Relaxed structures from a DFT study of these cases:
- Al on Ga's site with added F near the interface of amorphous Al2O3 on amorphous InGaZnO4
- Al on Ga's site near the interface of amorphous Al2O3 on amorphous InGaZnO4

They can include metastable forms and reference structures, such as a clean host or a free molecule. Learned potentials proposed many of the starting structures, and made any amorphous part.

A periodic cell (Al52Ga20In20O158Zn20), relaxed in r2SCAN:
270
Lattice="11 0 0 0 11 0 0 0 25.6374" pbc="T T T"
O 7.594 9.486 0.208
O 0.294 9.921 0.224
Ga 8.303 3.764 0.292
In 2.587 3.951 0.486
O 5.695 7.178 0.595
Zn 6.961 0.258 0.665
Zn 3.574 0.528 0.681
In 9.432 9.081 1.045
O 5.865 3.241 1.146
Ga 5.703 5.302 1.067
O 8.973 5.339 1.059
In 3.582 7.516 1.083
O 1.399 7.72 1.108
In 10.962 6.141 1.152
O 3.849 5.39 1.302
O 9.121 2.663 1.549
O 3.118 2.201 1.624
Zn 0.017 2.902 1.636
O 3.361 9.793 1.577
O 0.439 0.978 1.727
Zn 1.485 9.636 1.831
O 0.971 4.482 2.149
O 5.808 0.274 2.307
O 8.822 10.595 2.439
Ga 5.786 2.11 2.532
O 9.669 7.526 2.518
O 6.421 5.565 2.837
Zn 8.465 5.808 2.936
Ga 10.399 0.298 3.062
O 4.339 7.702 3.084
Ga 2.855 2.016 3.423
Zn 8.851 2.88 3.448
O 0.414 9.72 3.477
In 4.293 9.879 3.481
O 7.182 2.067 3.728
O 1.124 6.74 3.673
O 4.606 2.693 3.861
Ga 1.392 4.893 3.941
Zn 5.034 4.708 3.981
Ga 10.766 7.957 3.953
O 2.901 0.347 4.132
In 7.405 10.928 4.084
O 9.426 4.532 4.191
O 1.647 3.017 4.324
Zn 2.934 7.129 4.304
In 6.086 7.341 4.291
O 10.109 1.465 4.452
O 6.049 9.411 4.477
O 3.25 5.194 4.589
O 7.971 6.858 5.011
Zn 1.608 10.142 5.024
O 3.019 8.85 5.152
Ga 5.69 2.425 5.469
O 6.254 4.197 5.491
O 8.705 10.058 5.534
Zn 0.1 2.994 5.557
O 10.688 8.142 5.747
O 0.855 4.933 5.838
O 6.652 0.951 5.893
In 8.402 4.934 5.943
O 5.117 6.856 6.139
In 9.775 0.571 6.433
In 2.762 4.069 6.412
O 4.091 2.22 6.518
In 8.705 8.204 6.599
Zn 0.381 6.568 6.731
O 0.879 10.79 6.732
O 9.657 2.725 6.94
Zn 2.661 0.899 7.026
In 3.911 8.293 6.979
O 1.455 2.554 7.151
Zn 5.826 5.437 7.277
O 9.505 6.285 7.376
O 4.3 10.336 7.415
In 6.438 10.75 7.511
O 1.775 7.774 7.595
O 4.293 4.344 7.83
O 7.481 4.494 7.797
O 7.082 8.793 7.919
Ga 0.863 9.367 7.952
O 8.46 0.474 8.119
Ga 4.41 2.524 8.463
In 8 2.571 8.481
In 0.103 3.11 8.628
O 6.056 1.703 8.659
O 10.156 9.104 8.656
O 2.157 5.261 8.789
O 3.253 1.116 9.022
Zn 8.652 5.543 8.999
O 4.135 8.288 9.161
O 5.718 6.01 9.319
Ga 3.837 10.203 9.286
O 1.929 9.842 9.433
Zn 2.179 7.413 9.53
O 9.372 3.811 9.642
Ga 4.081 5.183 9.587
O 10.856 1.336 9.728
O 1.458 4.347 9.725
In 6.267 7.971 9.684
Zn 1.594 0.681 10.029
In 9.34 10.943 9.964
O 4.301 3.407 10.203
O 8.417 7.084 10.201
Ga 10.072 7.986 10.174
O 5.375 10.401 10.411
Zn 6.141 1.2 10.594
O 8.022 1.52 10.635
O 0.541 7.018 10.586
O 3.237 6.316 10.908
O 9.844 9.447 11.358
In 9.25 2.888 11.629
O 2.182 1.365 11.724
Ga 3.464 2.665 11.657
In 1.3 5.318 11.673
Zn 8.021 6.434 12.002
Ga 4.101 7.549 11.962
O 5.955 7.717 12.006
O 3.372 9.289 12.03
O 0.036 3.681 12.223
O 4.99 1.613 12.291
O 8.205 4.621 12.385
Zn 4.874 10.526 12.353
O 2.889 4.1 12.587
O 10.077 1.176 12.841
Ga 0.914 1.325 13.052
Ga 9.828 9.077 13.157
O 8.349 7.9 13.264
Ga 2.15 9.223 13.381
O 0.547 8.278 13.512
O 3.519 7.004 13.585
Zn 4.02 5.056 13.709
O 0.628 5.612 13.698
Ga 6.608 8.361 13.707
O 7.664 2.334 13.806
Ga 5.836 2.354 13.762
O 6.102 10.161 13.899
Al 0.091 3.984 14.02
O 5.814 4.198 13.999
Al 7.85 4.167 14.041
O 1.501 10.832 13.991
O 1.062 2.566 14.358
Al 0.623 6.972 14.742
O 9.543 10.026 14.675
In 9.26 1.167 14.814
O 9.498 3.765 14.83
O 7.587 5.639 15.034
O 3.069 9.162 15.046
O 5.754 7.584 15.22
O 5.248 1.509 15.323
Al 3.683 7.476 15.395
Al 6.112 10.946 15.532
O 4.144 5.698 15.635
Al 5.901 5.598 15.749
O 10.202 7.249 15.715
Al 1.991 10.438 15.727
O 1.988 6.77 15.782
O 3.085 3.434 15.869
O 7.727 0.357 16.13
Al 1.427 2.526 16.117
Al 9.851 9.011 16.123
O 0.686 4.274 16.203
Al 2.447 5.064 16.217
Al 8.617 6.542 16.194
O 2.306 1.021 16.334
O 8.19 8.324 16.391
O 0.513 9.655 16.407
O 10.581 1.875 16.485
Al 4.581 2.761 16.478
Al 9.887 3.585 16.69
O 5.832 4.03 16.744
O 5.505 9.775 16.703
Al 6.497 8.233 16.891
O 8.132 2.757 17.234
O 8.953 5.105 17.213
O 6.74 6.386 17.309
O 3.985 7.701 17.333
Al 7.333 4.252 17.636
Al 7.872 1.102 17.742
O 2.754 10.154 17.669
Al 4.242 9.344 17.873
O 4.306 1.935 17.976
O 2.541 5.224 17.963
O 1.559 2.58 18.095
Al 1.013 9.569 18.118
Al 2.64 1.057 18.187
Al 2.779 6.899 18.393
O 10.324 3.495 18.535
O 6.473 0.495 18.64
Al 10.883 1.775 18.638
O 1.395 7.938 18.597
O 10.203 9.083 18.552
O 9.322 0.761 18.7
Al 1.141 4.303 18.673
O 6.691 8.499 18.678
O 0.893 0.206 18.829
O 0.102 5.745 18.885
Al 7.194 6.789 19.115
Al 9.453 5.04 19.226
O 7.479 4.717 19.328
O 8.931 6.84 19.297
Al 10.699 7.427 19.28
Al 5.127 1.484 19.509
O 4.554 9.348 19.651
Al 9.483 10.284 19.653
Al 6.381 9.952 19.811
O 3.347 0.853 19.914
O 3.478 6.753 20.004
O 5.958 6.374 20.319
O 0.438 1.912 20.449
O 6.01 2.786 20.448
O 1.856 4.253 20.375
O 8.001 10.147 20.502
Al 0.975 0.204 20.725
Al 6.164 4.611 20.78
Al 4.868 7.746 20.779
O 2.036 9.743 20.824
O 5.595 0.338 20.896
O 9.773 4.717 20.949
O 0.1 7.466 21.008
Al 3.739 10.414 20.985
Al 2.954 5.465 21.082
O 10.441 10.383 21.084
Al 1.287 2.991 21.49
O 6.23 8.757 21.452
O 4.387 4.548 21.612
Al 6.623 1.651 21.822
Al 0.067 5.778 21.828
Al 1.656 8.177 21.775
O 3.629 8.336 22.001
Al 7.606 9.61 22.144
O 8.281 2.341 22.243
O 1.843 6.303 22.17
O 7.193 4.857 22.286
Al 8.876 4.201 22.398
O 1.016 0.472 22.53
O 2.693 2.459 22.495
O 0.444 3.989 22.641
O 3.874 10.946 22.765
Al 4.153 3.358 22.904
Al 10.614 10.249 22.878
O 7.008 0.099 23.006
O 9.077 9.079 22.989
O 5.618 2.387 23.113
O 9.787 5.94 23.093
Al 2.479 0.865 23.316
O 0.776 8.868 23.268
O 5.034 6.473 23.477
Al 4.157 7.941 23.626
Al 6.574 5.776 23.684
Al 5.364 10.851 23.74
Al 9.284 7.463 23.764
Al 8.723 1.73 23.869
O 10.014 0.538 24.178
O 9.325 3.545 24.191
O 7.579 7.178 24.171
O 5.38 9.142 24.237
Al 0.108 3.943 24.336
O 4.072 3.492 24.664
O 2.843 8.051 24.753
O 2.166 0.536 24.97
Al 5.726 2.661 25.007
Al 1.06 8.4 25.005
O 6.691 4.616 25.058
O 5.207 0.828 25.219
O 7.51 1.96 25.161
O 1.009 5.164 25.195
O 10.28 7.669 25.216
Al 6.574 8.238 25.192
O 0.608 2.582 25.328
Al 0.462 0.751 25.505
